Relaxed surfaces of Mn3Fe7B10 (Pccn)

Miller indices refer to the conventional cell with roughly a = 6.5 Å, b = 6.5 Å, c = 16.1 Å. A slab's termination, or an adsorbate's site, needn't be the most stable one. Unless it was free, the lattice is the bulk crystal's, which may come from another functional.

A (001) slab (40 B, 28 Fe and 12 Mn atoms, net moment 88.4 μB), relaxed in r2SCAN:
80
Lattice="6.4923 0 0 0 6.5255 0 0 0 28.5846" pbc="T T F"
Mn 0.984 3.569 7.206
Mn 4.869 4.894 7.206
Mn 2.262 6.219 7.206
Fe 6.169 0.989 7.432
Fe 3.569 2.274 7.432
B 4.22 0.33 7.858
B 1.623 1.631 7.875
B 5.518 2.933 7.858
B 2.931 4.235 7.874
B 0.315 5.553 7.874
B 0.964 0.331 8.902
B 4.869 1.631 8.895
B 2.282 2.931 8.902
B 6.169 4.239 8.872
B 3.569 5.549 8.872
Fe 4.237 3.606 9.537
Fe 1.623 4.894 9.507
Fe 5.502 6.182 9.537
Fe 2.919 0.957 9.551
Fe 0.327 2.305 9.551
Fe 0.976 0.341 11.089
Fe 4.869 1.631 11.095
Fe 2.27 2.922 11.089
Fe 6.166 4.223 11.061
Fe 3.572 5.565 11.061
B 4.21 3.592 11.715
B 1.623 4.894 11.695
B 5.528 6.197 11.715
B 2.899 0.993 11.771
B 0.347 2.27 11.771
B 1.016 3.569 12.748
B 2.23 6.219 12.748
B 6.196 0.962 12.756
B 3.542 2.301 12.756
B 4.869 4.894 12.77
Fe 2.94 4.343 13.194
Fe 0.306 5.445 13.194
Mn 4.256 0.308 13.322
Mn 5.482 2.955 13.322
Mn 1.623 1.631 13.481
Mn 4.869 4.894 15.103
Mn 2.236 3.571 15.262
Mn 1.01 6.218 15.262
Fe 3.552 1.081 15.39
Fe 6.186 2.182 15.39
B 5.477 0.306 15.837
B 1.623 1.631 15.815
B 4.262 2.956 15.837
B 0.296 4.225 15.828
B 2.95 5.563 15.828
B 3.593 4.255 16.814
B 6.146 5.533 16.814
B 2.282 0.329 16.87
B 4.869 1.631 16.89
B 0.964 2.934 16.87
Fe 0.326 0.96 17.524
Fe 2.92 2.303 17.524
Fe 5.516 3.604 17.496
Fe 1.623 4.894 17.49
Fe 4.222 6.184 17.496
Fe 2.256 0.343 19.048
Fe 0.991 2.919 19.048
Fe 3.573 4.22 19.034
Fe 6.165 5.568 19.034
Fe 4.869 1.631 19.077
B 0.323 0.976 19.713
B 2.923 2.287 19.713
B 5.528 3.594 19.683
B 1.623 4.894 19.69
B 4.211 6.194 19.683
B 3.562 0.972 20.711
B 6.177 2.291 20.711
B 2.272 3.593 20.727
B 4.869 4.894 20.709
B 0.974 6.195 20.727
Fe 0.323 4.252 21.153
Fe 2.923 5.537 21.153
Mn 5.508 0.307 21.379
Mn 1.623 1.631 21.379
Mn 4.23 2.956 21.379

A (001) slab with H added as an adsorbate (40 B, 28 Fe, 1 H and 12 Mn atoms, net moment 87.3 μB), relaxed in r2SCAN with the first 40 atoms held:
81
Lattice="6.4923 0 0 0 6.5255 0 0 0 28.5846" pbc="T T F"
Mn 0.984 3.569 5.956
Mn 4.869 4.894 5.956
Mn 2.262 6.219 5.956
Fe 6.169 0.989 6.182
Fe 3.569 2.274 6.182
B 4.22 0.33 6.608
B 1.623 1.631 6.625
B 5.518 2.933 6.608
B 2.931 4.235 6.624
B 0.315 5.553 6.624
B 4.869 1.631 7.645
B 6.169 4.239 7.622
B 3.569 5.549 7.622
B 0.964 0.331 7.652
B 2.282 2.931 7.652
Fe 2.919 0.957 8.301
Fe 0.327 2.305 8.301
Fe 4.237 3.606 8.287
Fe 1.623 4.894 8.257
Fe 5.502 6.182 8.287
Fe 0.976 0.341 9.839
Fe 4.869 1.631 9.845
Fe 2.27 2.922 9.839
Fe 6.166 4.223 9.811
Fe 3.572 5.565 9.811
B 1.623 4.894 10.445
B 2.899 0.993 10.521
B 0.347 2.27 10.521
B 4.21 3.592 10.465
B 5.528 6.197 10.465
B 6.196 0.962 11.506
B 3.542 2.301 11.506
B 1.016 3.569 11.498
B 4.869 4.894 11.52
B 2.23 6.219 11.498
Fe 2.94 4.343 11.944
Fe 0.306 5.445 11.944
Mn 4.256 0.308 12.072
Mn 5.482 2.955 12.072
Mn 1.623 1.631 12.231
Mn 4.832 4.896 13.85
Mn 2.187 3.588 14.003
Mn 0.96 6.233 14.015
Fe 3.512 1.091 14.13
Fe 6.147 2.184 14.145
B 5.432 0.314 14.583
B 1.585 1.644 14.563
B 4.22 2.965 14.584
B 0.254 4.235 14.578
B 2.906 5.573 14.577
B 2.242 0.339 15.618
B 4.825 1.639 15.637
B 0.923 2.944 15.618
B 3.551 4.265 15.559
B 6.102 5.541 15.564
Fe 5.478 3.615 16.24
Fe 1.583 4.903 16.245
Fe 4.178 6.192 16.234
Fe 0.286 0.971 16.28
Fe 2.876 2.312 16.268
Fe 2.197 0.348 17.795
Fe 4.834 1.639 17.818
Fe 0.948 2.929 17.804
Fe 3.523 4.234 17.773
Fe 6.134 5.578 17.783
B 2.874 2.315 18.447
B 5.495 3.582 18.41
B 4.159 6.202 18.387
B 0.258 0.964 18.505
B 1.599 4.919 18.48
B 3.515 0.996 19.394
B 4.833 4.887 19.372
B 6.124 2.281 19.48
B 2.246 3.633 19.487
B 0.947 6.199 19.508
Fe 0.268 4.248 19.912
Fe 2.986 5.606 19.989
Mn 1.585 1.652 20.113
Mn 4.197 2.962 20.108
Mn 5.38 0.255 20.166
H 4.029 6.077 21.218

A (001) slab with H added as an adsorbate (40 B, 28 Fe, 1 H and 12 Mn atoms, net moment 87.6 μB), relaxed in r2SCAN with the first 40 atoms held:
81
Lattice="6.4923 0 0 0 6.5255 0 0 0 28.5846" pbc="T T F"
Mn 0.984 3.569 5.956
Mn 4.869 4.894 5.956
Mn 2.262 6.219 5.956
Fe 6.169 0.989 6.182
Fe 3.569 2.274 6.182
B 4.22 0.33 6.608
B 1.623 1.631 6.625
B 5.518 2.933 6.608
B 2.931 4.235 6.624
B 0.315 5.553 6.624
B 4.869 1.631 7.645
B 6.169 4.239 7.622
B 3.569 5.549 7.622
B 0.964 0.331 7.652
B 2.282 2.931 7.652
Fe 2.919 0.957 8.301
Fe 0.327 2.305 8.301
Fe 4.237 3.606 8.287
Fe 1.623 4.894 8.257
Fe 5.502 6.182 8.287
Fe 0.976 0.341 9.839
Fe 4.869 1.631 9.845
Fe 2.27 2.922 9.839
Fe 6.166 4.223 9.811
Fe 3.572 5.565 9.811
B 1.623 4.894 10.445
B 2.899 0.993 10.521
B 0.347 2.27 10.521
B 4.21 3.592 10.465
B 5.528 6.197 10.465
B 6.196 0.962 11.506
B 3.542 2.301 11.506
B 1.016 3.569 11.498
B 4.869 4.894 11.52
B 2.23 6.219 11.498
Fe 2.94 4.343 11.944
Fe 0.306 5.445 11.944
Mn 4.256 0.308 12.072
Mn 5.482 2.955 12.072
Mn 1.623 1.631 12.231
Mn 5.067 4.883 13.852
Mn 2.494 3.488 14.034
Mn 1.256 6.133 13.976
Fe 6.392 2.138 14.104
Fe 3.769 1.029 14.178
B 5.705 0.261 14.609
B 1.829 1.565 14.566
B 4.489 2.909 14.581
B 0.52 4.17 14.585
B 3.165 5.507 14.589
B 2.49 0.268 15.619
B 1.178 2.879 15.618
B 3.818 4.206 15.57
B 6.371 5.482 15.561
B 5.088 1.586 15.651
Fe 5.739 3.552 16.241
Fe 1.847 4.846 16.245
Fe 0.541 0.913 16.267
Fe 3.131 2.251 16.286
Fe 4.442 6.134 16.261
Fe 2.476 0.287 17.806
Fe 5.08 1.586 17.847
Fe 1.201 2.864 17.793
Fe 3.793 4.168 17.774
Fe 6.386 5.526 17.779
B 5.743 3.536 18.427
B 0.538 0.927 18.471
B 3.15 2.228 18.48
B 1.855 4.858 18.452
B 4.405 6.147 18.46
B 2.457 3.533 19.417
B 5.112 4.864 19.396
B 3.77 0.911 19.495
B 6.377 2.247 19.474
B 1.22 6.143 19.484
Fe 0.533 4.203 19.903
Fe 3.184 5.401 20.018
Mn 5.736 0.255 20.134
Mn 1.825 1.59 20.117
Mn 4.41 3.017 20.202
H 3.701 4.423 21.224
